Relaxed structures from a DFT study of Cl substituting for Ni at the coincidence interface of NiAl(110) with Si-terminated 3C-SiC(111)

They can include metastable forms and reference structures, such as a clean host or a free molecule. Learned potentials proposed many of the starting structures, and made any amorphous part.

A slab (Al60C56ClNi59Si56, net moment 1 μB), relaxed in r2SCAN with the first 48 atoms held:
232
Lattice="0 8.0993 0 -14.3177 0 0 0 0 33.24" pbc="T T F"
Si -14.271 0.016 14.029
Si -2.995 0.574 14.04
Si -0.983 2.911 14
Si -4.018 3.498 13.998
Si -13.252 5.197 14.044
Si -1.98 5.768 14.022
Si -5.034 6.35 14.031
Si -8.126 6.944 14.022
Si -6.059 1.154 14.105
Si -9.154 1.729 14.142
Si -12.248 2.318 14.051
Si -7.07 4.089 14.058
Si -10.185 4.643 14.057
Si -11.228 7.547 14.056
C -2.678 2.324 14.635
C -5.705 2.917 14.592
C -0.622 4.632 14.622
C -3.672 5.217 14.618
C -12.92 6.954 14.571
C -1.64 7.537 14.625
C -4.682 0.003 14.721
C -10.888 1.192 14.744
C -13.958 1.771 14.692
C -8.787 3.513 14.713
C -11.867 4.051 14.686
C -6.752 5.821 14.674
C -9.829 6.373 14.699
C -7.776 0.564 14.789
Al -10.721 2.905 16.445
Ni -0.546 0.825 16.458
Ni -3.714 1.017 16.47
Al -13.605 2.851 16.503
Al -2.242 3.004 16.506
Al -5.167 3.062 16.527
Ni -9.293 4.966 16.465
Al -13.447 6.874 16.506
Al -2.092 6.977 16.52
Al -7.948 3.015 16.563
Ni -12.108 4.766 16.646
Ni -0.666 4.854 16.634
Ni -3.642 5.084 16.633
Ni -6.503 5.178 16.638
Al -10.624 6.894 16.598
Al -7.863 7.052 16.592
Al -5.022 7.127 16.579
Ni -11.882 0.852 16.651
Ni -6.678 0.978 16.685
Ni -9.283 0.918 16.761
Cl -9.189 1.704 4.454
Si -3.043 0.544 6.501
Si -6.116 1.131 6.518
Si -9.177 1.708 6.529
Si -12.24 2.281 6.518
Si -0.993 2.859 6.504
Si -4.07 3.437 6.505
Si -7.136 4.018 6.528
Si -10.19 4.602 6.528
Si -13.256 5.174 6.508
Si -2.015 5.748 6.5
Si -5.09 6.331 6.504
Si -8.148 6.916 6.522
Si -11.215 7.491 6.522
Si -14.286 8.065 6.506
C -7.819 0.568 7.124
C -10.861 1.139 7.125
C -13.942 1.709 7.107
C -2.697 2.289 7.098
C -5.767 2.871 7.12
C -8.832 3.436 7.132
C -11.888 4.025 7.117
C -0.641 4.604 7.098
C -3.718 5.183 7.097
C -6.786 5.763 7.119
C -9.844 6.347 7.124
C -12.915 6.92 7.112
C -1.671 7.493 7.097
C -4.745 8.077 7.102
Si -7.804 0.567 9.029
Si -10.869 1.142 9.028
Si -13.94 1.717 9.008
Si -2.695 2.296 9.002
Si -5.763 2.876 9.026
Si -8.824 3.453 9.037
Si -11.887 4.031 9.023
Si -0.639 4.612 9.001
Si -3.713 5.192 9
Si -6.78 5.771 9.018
Si -9.844 6.353 9.027
Si -12.913 6.925 9.014
Si -1.667 7.501 9.001
Si -4.738 8.083 9.007
C -12.568 0.57 9.633
C -1.327 1.146 9.613
C -4.396 1.723 9.628
C -13.59 3.458 9.621
C -2.342 4.042 9.604
C -5.413 4.623 9.627
C -8.479 5.2 9.64
C -11.542 5.778 9.638
C -0.294 6.355 9.62
C -3.368 6.934 9.616
C -6.437 7.515 9.632
C -7.459 2.304 9.663
C -10.522 2.88 9.66
C -9.501 8.097 9.653
Si -9.5 0.006 11.549
Si -12.573 0.575 11.529
Si -1.327 1.154 11.507
Si -4.392 1.73 11.529
Si -13.592 3.471 11.516
Si -2.339 4.053 11.497
Si -5.405 4.628 11.522
Si -8.473 5.199 11.536
Si -11.544 5.78 11.537
Si -0.29 6.361 11.52
Si -3.358 6.942 11.515
Si -6.425 7.523 11.53
Si -7.451 2.308 11.569
Si -10.519 2.886 11.562
C -14.276 0.018 12.13
C -3.024 0.584 12.138
C -0.978 2.897 12.112
C -4.032 3.479 12.107
C -13.238 5.202 12.133
C -1.99 5.793 12.116
C -5.06 6.377 12.135
C -8.129 6.952 12.147
C -6.089 1.149 12.181
C -9.153 1.736 12.216
C -12.23 2.316 12.159
C -7.105 4.061 12.155
C -10.169 4.632 12.162
C -11.193 7.53 12.16
Al -2.14 0.928 18.431
Ni -0.648 6.975 18.449
Al -13.551 0.882 18.499
Al -5.045 0.973 18.535
Ni -0.721 2.916 18.512
Ni -6.509 3.005 18.524
Ni -3.641 2.977 18.471
Al -2.143 4.974 18.544
Ni -12.101 6.944 18.512
Ni -3.56 7.025 18.527
Ni -12.13 2.878 18.561
Ni -9.331 2.939 18.562
Al -13.566 4.924 18.567
Al -10.698 4.936 18.574
Al -7.905 4.994 18.582
Al -5.04 5.017 18.579
Ni -9.277 7.005 18.612
Ni -6.459 7.058 18.613
Al -10.703 0.9 18.681
Al -7.898 0.952 18.701
Ni -3.563 0.918 20.493
Ni -0.711 0.935 20.482
Al -2.153 2.939 20.532
Al -2.122 7.005 20.539
Ni -12.176 0.936 20.608
Ni -6.429 0.911 20.625
Al -13.596 2.938 20.572
Al -10.726 2.948 20.636
Al -5.021 2.949 20.57
Al -7.884 2.957 20.633
Ni -12.162 4.961 20.577
Ni -9.306 4.984 20.599
Ni -6.444 4.98 20.588
Ni -3.568 4.969 20.57
Ni -0.709 4.967 20.566
Al -13.591 6.996 20.552
Al -10.743 6.988 20.62
Al -7.868 6.996 20.646
Al -4.989 7.005 20.59
Ni -9.307 0.915 20.71
Al -2.138 0.919 22.546
Al -13.625 0.923 22.579
Al -4.975 0.923 22.588
Ni -6.438 2.936 22.648
Ni -3.556 2.951 22.587
Ni -0.723 2.952 22.598
Al -13.6 4.971 22.59
Al -10.74 4.97 22.625
Al -7.87 4.965 22.628
Al -4.998 4.963 22.594
Al -2.139 4.972 22.582
Ni -12.194 7.006 22.62
Ni -6.411 6.991 22.645
Ni -3.557 6.987 22.615
Ni -0.718 6.989 22.594
Al -10.759 0.922 22.656
Al -7.85 0.921 22.66
Ni -12.167 2.946 22.662
Ni -9.306 2.93 22.714
Ni -9.309 7.004 22.657
Ni -12.206 0.937 24.624
Ni -6.4 0.933 24.626
Ni -3.552 0.917 24.596
Ni -0.728 0.918 24.593
Al -13.636 2.944 24.618
Al -4.968 2.947 24.609
Al -2.144 2.945 24.609
Ni -12.188 4.945 24.613
Ni -9.305 4.993 24.629
Ni -6.415 4.959 24.611
Ni -3.56 4.975 24.61
Ni -0.72 4.966 24.611
Al -13.612 6.991 24.623
Al -4.986 6.994 24.636
Al -2.136 6.994 24.62
Ni -9.306 0.894 24.651
Al -10.764 6.991 24.65
Al -7.849 6.992 24.657
Al -10.704 2.945 24.765
Al -7.896 2.946 24.757
Ni -12.288 2.94 26.543
Ni -6.315 2.945 26.535
Ni -3.54 2.948 26.54
Ni -0.75 2.945 26.545
Ni -12.233 6.994 26.549
Ni -3.551 6.994 26.546
Ni -0.723 6.991 26.542
Ni -9.307 6.998 26.573
Ni -6.373 6.998 26.555
Al -10.795 0.901 26.693
Al -7.813 0.905 26.69
Al -2.141 0.917 26.741
Al -10.787 4.988 26.69
Al -7.818 4.988 26.687
Al -2.142 4.973 26.741
Al -13.641 0.917 26.758
Al -4.962 0.92 26.755
Al -13.629 4.969 26.754
Al -4.974 4.972 26.753

A slab (Al60C56ClNi59Si56, net moment 1.9 μB), relaxed in r2SCAN with the first 48 atoms held:
232
Lattice="0 8.0993 0 -14.3177 0 0 0 0 33.24" pbc="T T F"
Si -14.271 0.016 14.029
Si -2.995 0.574 14.04
Si -0.983 2.911 14
Si -4.018 3.498 13.998
Si -13.252 5.197 14.044
Si -1.98 5.768 14.022
Si -5.034 6.35 14.031
Si -8.126 6.944 14.022
Si -6.059 1.154 14.105
Si -9.154 1.729 14.142
Si -12.248 2.318 14.051
Si -7.07 4.089 14.058
Si -10.185 4.643 14.057
Si -11.228 7.547 14.056
C -2.678 2.324 14.635
C -5.705 2.917 14.592
C -0.622 4.632 14.622
C -3.672 5.217 14.618
C -12.92 6.954 14.571
C -1.64 7.537 14.625
C -4.682 0.003 14.721
C -10.888 1.192 14.744
C -13.958 1.771 14.692
C -8.787 3.513 14.713
C -11.867 4.051 14.686
C -6.752 5.821 14.674
C -9.829 6.373 14.699
C -7.776 0.564 14.789
Al -10.721 2.905 16.445
Ni -0.546 0.825 16.458
Ni -3.714 1.017 16.47
Al -13.605 2.851 16.503
Al -2.242 3.004 16.506
Al -5.167 3.062 16.527
Ni -9.293 4.966 16.465
Al -13.447 6.874 16.506
Al -2.092 6.977 16.52
Al -7.948 3.015 16.563
Ni -12.108 4.766 16.646
Ni -0.666 4.854 16.634
Ni -3.642 5.084 16.633
Ni -6.503 5.178 16.638
Al -10.624 6.894 16.598
Al -7.863 7.052 16.592
Al -5.022 7.127 16.579
Ni -11.882 0.852 16.651
Ni -6.678 0.978 16.685
Ni -9.283 0.918 16.761
Si -3.042 0.544 6.502
Si -6.114 1.131 6.514
Si -9.178 1.706 6.527
Si -12.237 2.282 6.518
Si -0.994 2.859 6.505
Si -4.072 3.437 6.508
Si -7.138 4.016 6.524
Si -10.189 4.599 6.529
Si -13.256 5.172 6.512
Si -2.015 5.748 6.5
Si -5.09 6.333 6.505
Si -8.151 6.918 6.52
Si -11.214 7.489 6.52
Si -14.284 8.064 6.506
C -7.808 0.56 7.126
C -10.873 1.133 7.127
C -13.941 1.711 7.104
C -2.697 2.289 7.098
C -5.767 2.871 7.121
C -8.83 3.446 7.137
C -11.888 4.025 7.122
C -0.642 4.603 7.099
C -3.718 5.184 7.096
C -6.787 5.762 7.113
C -9.846 6.344 7.125
C -12.914 6.918 7.111
C -1.67 7.493 7.096
C -4.743 8.077 7.102
Si -7.803 0.567 9.029
Si -10.869 1.142 9.028
Si -13.94 1.717 9.008
Si -2.695 2.296 9.002
Si -5.763 2.876 9.024
Si -8.825 3.453 9.039
Si -11.887 4.032 9.025
Si -0.64 4.612 9.002
Si -3.713 5.192 9.001
Si -6.781 5.771 9.016
Si -9.844 6.352 9.028
Si -12.912 6.925 9.014
Si -1.666 7.501 9.001
Si -4.737 8.083 9.007
C -12.57 0.569 9.635
C -1.327 1.146 9.613
C -4.396 1.723 9.628
C -13.591 3.458 9.622
C -2.342 4.042 9.605
C -5.413 4.623 9.626
C -8.479 5.201 9.643
C -11.542 5.778 9.639
C -0.294 6.355 9.62
C -3.368 6.934 9.616
C -6.436 7.513 9.634
C -7.46 2.304 9.662
C -10.523 2.88 9.66
C -9.501 8.096 9.651
Si -9.499 0.006 11.547
Si -12.574 0.575 11.53
Si -1.327 1.154 11.507
Si -4.392 1.73 11.529
Si -13.593 3.47 11.516
Si -2.34 4.053 11.497
Si -5.405 4.628 11.521
Si -8.472 5.2 11.537
Si -11.544 5.78 11.538
Si -0.29 6.361 11.52
Si -3.358 6.941 11.515
Si -6.424 7.523 11.53
Si -7.451 2.308 11.568
Si -10.519 2.886 11.562
C -14.276 0.018 12.13
C -3.024 0.584 12.138
C -0.978 2.897 12.112
C -4.033 3.478 12.107
C -13.238 5.202 12.133
C -1.99 5.793 12.117
C -5.059 6.376 12.136
C -8.129 6.952 12.148
C -6.089 1.149 12.181
C -9.153 1.736 12.216
C -12.23 2.316 12.159
C -7.105 4.06 12.155
C -10.17 4.632 12.163
C -11.192 7.531 12.16
Al -2.137 0.931 18.431
Ni -0.646 6.977 18.445
Al -13.55 0.885 18.5
Al -5.046 0.976 18.533
Ni -0.718 2.918 18.517
Ni -6.51 3.008 18.524
Ni -3.639 2.979 18.471
Al -2.14 4.977 18.544
Ni -12.099 6.945 18.516
Ni -3.558 7.028 18.524
Ni -12.131 2.88 18.563
Ni -9.333 2.938 18.563
Al -13.566 4.927 18.566
Al -10.699 4.937 18.574
Al -7.907 4.996 18.581
Al -5.04 5.02 18.577
Ni -9.281 7.006 18.614
Ni -6.461 7.061 18.61
Al -10.704 0.903 18.682
Al -7.899 0.955 18.7
Ni -3.562 0.927 20.488
Ni -0.703 0.938 20.488
Al -2.148 2.945 20.534
Al -2.121 7.011 20.529
Ni -12.176 0.947 20.608
Ni -6.434 0.917 20.624
Al -13.595 2.946 20.578
Al -10.728 2.956 20.643
Al -7.886 2.964 20.631
Al -5.022 2.955 20.566
Ni -12.161 4.969 20.576
Ni -9.31 4.991 20.596
Ni -6.449 4.987 20.584
Ni -3.567 4.974 20.566
Ni -0.703 4.974 20.568
Al -13.585 7.003 20.554
Al -10.743 6.997 20.627
Al -7.873 7.004 20.644
Al -4.99 7.012 20.58
Ni -9.311 0.928 20.71
Al -2.14 0.927 22.535
Al -13.61 0.934 22.601
Al -4.974 0.93 22.575
Ni -6.44 2.942 22.644
Ni -3.554 2.959 22.58
Ni -0.712 2.957 22.611
Al -13.598 4.981 22.599
Al -10.741 4.976 22.633
Al -7.871 4.973 22.627
Al -4.999 4.969 22.584
Al -2.138 4.978 22.574
Ni -12.187 7.019 22.628
Ni -6.412 6.999 22.628
Ni -3.559 6.993 22.598
Ni -0.717 7.001 22.575
Al -10.759 0.938 22.67
Al -7.859 0.93 22.668
Ni -9.301 2.945 22.716
Ni -12.177 2.961 22.67
Ni -9.312 7.02 22.665
Ni -6.384 0.937 24.611
Ni -3.556 0.923 24.585
Ni -0.75 0.929 24.577
Al -4.967 2.951 24.598
Al -2.15 2.952 24.603
Ni -9.289 4.987 24.645
Ni -6.405 4.958 24.604
Ni -3.563 4.979 24.601
Ni -0.738 4.97 24.602
Al -13.635 7 24.603
Al -10.757 6.99 24.644
Al -7.826 6.993 24.636
Al -4.983 6.997 24.617
Al -2.144 7 24.601
Ni -12.169 0.946 24.701
Ni -9.312 0.897 24.702
Al -13.631 2.948 24.66
Al -10.716 2.953 24.738
Ni -12.196 4.947 24.651
Al -7.894 2.942 24.763
Ni -6.302 2.941 26.532
Ni -3.55 2.949 26.535
Ni -12.28 7.015 26.526
Ni -6.35 6.99 26.547
Ni -3.557 6.995 26.534
Ni -0.759 6.995 26.53
Ni -0.789 2.949 26.555
Ni -12.262 3.021 26.603
Ni -9.237 6.977 26.554
Al -10.747 0.785 26.748
Al -13.693 0.922 26.702
Al -7.764 0.889 26.678
Al -2.158 0.919 26.742
Al -13.669 4.989 26.743
Al -7.787 4.977 26.692
Al -2.156 4.977 26.743
Al -10.785 5.098 26.655
Al -4.956 0.918 26.754
Al -4.969 4.97 26.753
Cl -10.911 2.311 28.401

A slab (Al60C56ClNi59Si56, net moment 1.9 μB), relaxed in r2SCAN with the first 48 atoms held:
232
Lattice="0 8.0993 0 -14.3177 0 0 0 0 33.24" pbc="T T F"
Si -14.271 0.016 14.029
Si -2.995 0.574 14.04
Si -0.983 2.911 14
Si -4.018 3.498 13.998
Si -13.252 5.197 14.044
Si -1.98 5.768 14.022
Si -5.034 6.35 14.031
Si -8.126 6.944 14.022
Si -6.059 1.154 14.105
Si -9.154 1.729 14.142
Si -12.248 2.318 14.051
Si -7.07 4.089 14.058
Si -10.185 4.643 14.057
Si -11.228 7.547 14.056
C -2.678 2.324 14.635
C -5.705 2.917 14.592
C -0.622 4.632 14.622
C -3.672 5.217 14.618
C -12.92 6.954 14.571
C -1.64 7.537 14.625
C -4.682 0.003 14.721
C -10.888 1.192 14.744
C -13.958 1.771 14.692
C -8.787 3.513 14.713
C -11.867 4.051 14.686
C -6.752 5.821 14.674
C -9.829 6.373 14.699
C -7.776 0.564 14.789
Al -10.721 2.905 16.445
Ni -0.546 0.825 16.458
Ni -3.714 1.017 16.47
Al -13.605 2.851 16.503
Al -2.242 3.004 16.506
Al -5.167 3.062 16.527
Ni -9.293 4.966 16.465
Al -13.447 6.874 16.506
Al -2.092 6.977 16.52
Al -7.948 3.015 16.563
Ni -12.108 4.766 16.646
Ni -0.666 4.854 16.634
Ni -3.642 5.084 16.633
Ni -6.503 5.178 16.638
Al -10.624 6.894 16.598
Al -7.863 7.052 16.592
Al -5.022 7.127 16.579
Ni -11.882 0.852 16.651
Ni -6.678 0.978 16.685
Ni -9.283 0.918 16.761
Si -3.042 0.544 6.502
Si -6.115 1.131 6.514
Si -9.178 1.706 6.527
Si -12.237 2.282 6.518
Si -0.994 2.859 6.505
Si -4.072 3.437 6.508
Si -7.138 4.016 6.524
Si -10.189 4.599 6.529
Si -13.256 5.172 6.512
Si -2.015 5.748 6.5
Si -5.09 6.333 6.505
Si -8.151 6.918 6.52
Si -11.214 7.49 6.52
Si -14.284 8.065 6.506
C -7.808 0.56 7.126
C -10.874 1.133 7.127
C -13.941 1.711 7.104
C -2.697 2.289 7.098
C -5.767 2.871 7.121
C -8.83 3.446 7.137
C -11.889 4.025 7.122
C -0.642 4.603 7.099
C -3.718 5.184 7.096
C -6.787 5.763 7.113
C -9.846 6.344 7.125
C -12.914 6.918 7.111
C -1.67 7.493 7.096
C -4.743 8.077 7.102
Si -7.803 0.567 9.029
Si -10.869 1.142 9.028
Si -13.94 1.717 9.008
Si -2.695 2.296 9.002
Si -5.763 2.876 9.024
Si -8.825 3.453 9.039
Si -11.887 4.032 9.025
Si -0.64 4.612 9.001
Si -3.713 5.192 9
Si -6.781 5.771 9.016
Si -9.844 6.352 9.028
Si -12.912 6.925 9.014
Si -1.666 7.501 9.001
Si -4.737 8.083 9.007
C -12.57 0.569 9.635
C -1.327 1.146 9.613
C -4.396 1.723 9.628
C -13.591 3.458 9.622
C -2.342 4.042 9.605
C -5.413 4.623 9.626
C -8.479 5.201 9.643
C -11.542 5.779 9.639
C -0.294 6.355 9.62
C -3.368 6.934 9.616
C -6.436 7.513 9.633
C -7.46 2.304 9.662
C -10.523 2.88 9.66
C -9.501 8.096 9.651
Si -9.499 0.006 11.548
Si -12.574 0.575 11.53
Si -1.327 1.154 11.507
Si -4.392 1.73 11.529
Si -13.593 3.47 11.516
Si -2.34 4.053 11.497
Si -5.405 4.628 11.521
Si -8.472 5.2 11.537
Si -11.544 5.78 11.538
Si -0.29 6.361 11.52
Si -3.358 6.941 11.515
Si -6.425 7.523 11.53
Si -7.451 2.308 11.568
Si -10.519 2.886 11.562
C -14.276 0.018 12.13
C -3.024 0.584 12.138
C -0.979 2.897 12.112
C -4.033 3.478 12.106
C -13.239 5.202 12.133
C -1.99 5.793 12.117
C -5.059 6.376 12.136
C -8.129 6.953 12.148
C -6.089 1.149 12.181
C -9.153 1.736 12.216
C -12.23 2.316 12.159
C -7.105 4.06 12.155
C -10.17 4.632 12.163
C -11.193 7.531 12.16
Al -2.135 0.928 18.431
Ni -0.646 6.975 18.444
Al -13.551 0.883 18.5
Al -5.042 0.973 18.532
Ni -0.717 2.916 18.521
Ni -6.511 3.005 18.521
Ni -3.634 2.977 18.471
Al -2.138 4.974 18.545
Ni -12.102 6.947 18.512
Ni -3.556 7.025 18.524
Ni -12.136 2.88 18.568
Ni -9.337 2.94 18.56
Al -13.564 4.925 18.569
Al -10.705 4.937 18.576
Al -7.908 4.995 18.58
Al -5.039 5.017 18.577
Ni -9.282 7.007 18.617
Ni -6.459 7.057 18.611
Al -10.708 0.901 18.681
Al -7.899 0.951 18.698
Ni -3.556 0.919 20.489
Ni -0.704 0.933 20.486
Al -2.142 2.939 20.543
Al -2.117 7.004 20.53
Ni -12.179 0.926 20.614
Ni -6.429 0.908 20.618
Al -13.593 2.936 20.592
Al -10.746 2.946 20.645
Al -5.016 2.949 20.557
Al -7.885 2.955 20.62
Ni -12.166 4.963 20.591
Ni -9.314 4.968 20.589
Ni -6.449 4.981 20.587
Ni -3.561 4.966 20.565
Ni -0.698 4.965 20.572
Al -13.589 6.993 20.554
Al -10.741 6.983 20.627
Al -7.877 6.993 20.644
Al -4.986 7.005 20.579
Ni -9.316 0.919 20.698
Al -2.134 0.925 22.541
Al -13.623 0.921 22.598
Al -7.85 0.924 22.646
Al -4.973 0.922 22.576
Ni -6.423 2.941 22.617
Ni -3.564 2.951 22.579
Ni -0.698 2.954 22.64
Al -13.594 4.971 22.619
Al -10.74 4.963 22.641
Al -7.884 4.964 22.631
Al -4.992 4.967 22.579
Al -2.137 4.969 22.574
Ni -12.185 6.998 22.634
Ni -6.413 6.989 22.627
Ni -3.553 6.989 22.597
Ni -0.719 6.99 22.576
Al -10.759 0.927 22.662
Ni -12.193 2.94 22.714
Ni -9.314 2.93 22.676
Ni -9.31 7.006 22.666
Ni -6.386 0.92 24.613
Ni -3.556 0.923 24.586
Ni -0.742 0.949 24.591
Al -4.986 2.949 24.605
Al -2.169 2.95 24.597
Ni -6.395 4.977 24.591
Ni -3.562 4.98 24.602
Ni -0.741 4.952 24.6
Al -13.647 7 24.615
Al -10.742 7.003 24.647
Al -7.834 6.993 24.626
Al -4.978 6.998 24.615
Al -2.139 7.001 24.602
Ni -12.208 0.914 24.655
Ni -9.284 0.941 24.667
Al -10.764 2.948 24.735
Al -7.839 2.951 24.66
Ni -12.173 4.993 24.683
Ni -9.326 4.954 24.689
Al -13.578 2.957 24.764
Ni -6.357 2.951 26.548
Ni -3.591 2.957 26.536
Ni -0.847 2.959 26.538
Ni -9.204 6.985 26.529
Ni -6.377 7.004 26.54
Ni -3.565 7.003 26.534
Ni -0.786 7.012 26.539
Ni -9.212 2.862 26.597
Ni -12.254 7.025 26.554
Al -10.699 0.798 26.657
Al -13.69 0.927 26.698
Al -7.792 0.907 26.742
Al -4.976 0.924 26.746
Al -13.7 5.009 26.68
Al -7.785 4.976 26.694
Al -4.984 4.981 26.742
Al -10.735 5.117 26.741
Al -2.175 0.931 26.754
Al -2.176 4.984 26.753
Cl -10.573 3.581 28.385

A slab (Al60C56ClNi59Si56, net moment 1.9 μB), relaxed in r2SCAN with the first 48 atoms held:
232
Lattice="0 8.0993 0 -14.3177 0 0 0 0 33.24" pbc="T T F"
Si -14.271 0.016 14.029
Si -2.995 0.574 14.04
Si -0.983 2.911 14
Si -4.018 3.498 13.998
Si -13.252 5.197 14.044
Si -1.98 5.768 14.022
Si -5.034 6.35 14.031
Si -8.126 6.944 14.022
Si -6.059 1.154 14.105
Si -9.154 1.729 14.142
Si -12.248 2.318 14.051
Si -7.07 4.089 14.058
Si -10.185 4.643 14.057
Si -11.228 7.547 14.056
C -2.678 2.324 14.635
C -5.705 2.917 14.592
C -0.622 4.632 14.622
C -3.672 5.217 14.618
C -12.92 6.954 14.571
C -1.64 7.537 14.625
C -4.682 0.003 14.721
C -10.888 1.192 14.744
C -13.958 1.771 14.692
C -8.787 3.513 14.713
C -11.867 4.051 14.686
C -6.752 5.821 14.674
C -9.829 6.373 14.699
C -7.776 0.564 14.789
Al -10.721 2.905 16.445
Ni -0.546 0.825 16.458
Ni -3.714 1.017 16.47
Al -13.605 2.851 16.503
Al -2.242 3.004 16.506
Al -5.167 3.062 16.527
Ni -9.293 4.966 16.465
Al -13.447 6.874 16.506
Al -2.092 6.977 16.52
Al -7.948 3.015 16.563
Ni -12.108 4.766 16.646
Ni -0.666 4.854 16.634
Ni -3.642 5.084 16.633
Ni -6.503 5.178 16.638
Al -10.624 6.894 16.598
Al -7.863 7.052 16.592
Al -5.022 7.127 16.579
Ni -11.882 0.852 16.651
Ni -6.678 0.978 16.685
Ni -9.283 0.918 16.761
Si -3.041 0.544 6.502
Si -6.114 1.131 6.514
Si -9.178 1.706 6.527
Si -12.236 2.282 6.518
Si -0.994 2.859 6.504
Si -4.072 3.437 6.508
Si -7.138 4.016 6.524
Si -10.189 4.599 6.529
Si -13.256 5.172 6.512
Si -2.015 5.748 6.5
Si -5.09 6.333 6.505
Si -8.151 6.918 6.52
Si -11.214 7.49 6.519
Si -14.284 8.065 6.506
C -7.808 0.56 7.126
C -10.873 1.133 7.127
C -13.941 1.711 7.104
C -2.697 2.289 7.098
C -5.767 2.871 7.121
C -8.83 3.446 7.136
C -11.888 4.025 7.121
C -0.642 4.603 7.098
C -3.718 5.184 7.096
C -6.787 5.762 7.113
C -9.846 6.344 7.125
C -12.914 6.918 7.111
C -1.669 7.493 7.096
C -4.743 8.077 7.102
Si -7.803 0.567 9.029
Si -10.869 1.142 9.028
Si -13.94 1.717 9.007
Si -2.695 2.296 9.002
Si -5.763 2.876 9.024
Si -8.824 3.453 9.039
Si -11.887 4.032 9.025
Si -0.64 4.612 9.001
Si -3.713 5.192 9
Si -6.781 5.771 9.016
Si -9.844 6.352 9.027
Si -12.912 6.925 9.014
Si -1.666 7.501 9.001
Si -4.737 8.083 9.007
C -12.57 0.569 9.635
C -1.327 1.146 9.613
C -4.396 1.723 9.628
C -13.591 3.458 9.622
C -2.342 4.042 9.605
C -5.413 4.623 9.626
C -8.478 5.201 9.643
C -11.542 5.778 9.639
C -0.294 6.355 9.62
C -3.368 6.934 9.616
C -6.435 7.513 9.633
C -7.459 2.304 9.662
C -10.523 2.88 9.66
C -9.501 8.096 9.651
Si -9.499 0.006 11.547
Si -12.573 0.575 11.53
Si -1.327 1.154 11.507
Si -4.392 1.73 11.529
Si -13.593 3.47 11.516
Si -2.339 4.053 11.497
Si -5.405 4.628 11.521
Si -8.472 5.2 11.537
Si -11.544 5.78 11.537
Si -0.29 6.361 11.52
Si -3.358 6.941 11.515
Si -6.424 7.523 11.53
Si -7.451 2.308 11.568
Si -10.519 2.886 11.562
C -14.276 0.018 12.13
C -3.024 0.584 12.138
C -0.978 2.897 12.112
C -4.032 3.479 12.106
C -13.238 5.202 12.133
C -1.99 5.793 12.117
C -5.059 6.376 12.136
C -8.129 6.952 12.148
C -6.089 1.149 12.181
C -9.153 1.736 12.216
C -12.23 2.316 12.159
C -7.105 4.06 12.155
C -10.169 4.632 12.163
C -11.192 7.53 12.16
Al -2.136 0.929 18.43
Ni -0.646 6.976 18.447
Al -13.552 0.883 18.499
Al -5.041 0.973 18.531
Ni -0.717 2.917 18.52
Ni -6.509 3.006 18.517
Ni -3.633 2.978 18.468
Al -2.136 4.975 18.549
Ni -12.106 6.948 18.509
Ni -3.554 7.024 18.527
Ni -12.138 2.88 18.566
Ni -9.339 2.94 18.556
Al -13.566 4.925 18.573
Al -10.708 4.938 18.579
Al -7.91 4.996 18.582
Al -5.037 5.018 18.578
Ni -9.282 7.007 18.613
Ni -6.457 7.057 18.614
Al -10.709 0.901 18.679
Al -7.899 0.952 18.697
Ni -3.554 0.919 20.489
Ni -0.707 0.936 20.48
Al -2.141 2.942 20.547
Al -2.119 7.005 20.54
Ni -12.184 0.922 20.609
Ni -6.423 0.911 20.613
Al -13.596 2.938 20.593
Al -10.75 2.949 20.638
Al -7.886 2.959 20.616
Al -5.011 2.951 20.551
Ni -12.172 4.962 20.599
Ni -9.317 4.976 20.599
Ni -6.442 4.982 20.58
Ni -3.56 4.971 20.571
Ni -0.702 4.967 20.585
Al -13.594 6.993 20.559
Al -10.745 6.984 20.622
Al -7.871 6.996 20.639
Al -4.986 7.006 20.591
Ni -9.318 0.923 20.693
Al -2.14 0.925 22.541
Al -13.626 0.923 22.591
Al -10.76 0.926 22.647
Al -7.845 0.925 22.629
Al -4.974 0.92 22.583
Ni -6.407 2.941 22.595
Ni -3.57 2.955 22.578
Ni -0.696 2.955 22.65
Al -13.598 4.972 22.628
Al -10.747 4.97 22.641
Al -7.871 4.965 22.613
Al -4.998 4.972 22.596
Al -2.136 4.968 22.593
Ni -12.189 6.999 22.637
Ni -6.419 6.992 22.647
Ni -3.553 6.987 22.617
Ni -0.723 6.986 22.593
Ni -12.189 2.947 22.717
Ni -9.33 2.936 22.675
Ni -9.303 7.004 22.652
Ni -12.194 0.938 24.618
Ni -9.278 0.939 24.614
Ni -6.408 0.913 24.625
Ni -3.563 0.915 24.597
Ni -0.747 0.944 24.578
Al -7.818 2.949 24.599
Al -4.994 2.948 24.608
Al -2.184 2.945 24.587
Ni -9.296 4.949 24.634
Ni -0.724 4.944 24.64
Ni -6.424 4.982 24.617
Ni -3.564 4.979 24.62
Al -13.632 7.01 24.626
Al -10.728 7.009 24.644
Al -7.861 6.993 24.645
Al -4.988 6.994 24.634
Al -2.137 6.996 24.622
Ni -12.177 5.014 24.691
Al -13.575 2.957 24.766
Al -10.778 2.957 24.77
Ni -9.139 2.933 26.509
Ni -6.397 2.943 26.538
Ni -3.602 2.945 26.538
Ni -0.882 2.939 26.514
Ni -3.572 6.991 26.548
Ni -0.754 6.979 26.547
Ni -12.187 7.083 26.509
Ni -9.263 6.987 26.552
Ni -6.413 6.996 26.552
Al -13.687 0.913 26.669
Al -10.672 0.908 26.669
Al -4.991 0.917 26.742
Al -13.638 4.983 26.741
Al -10.695 4.991 26.737
Al -5.003 4.97 26.744
Al -7.833 0.907 26.761
Al -2.171 0.906 26.76
Al -7.836 4.975 26.767
Al -2.174 4.976 26.772
Cl -12.161 4.341 28.472
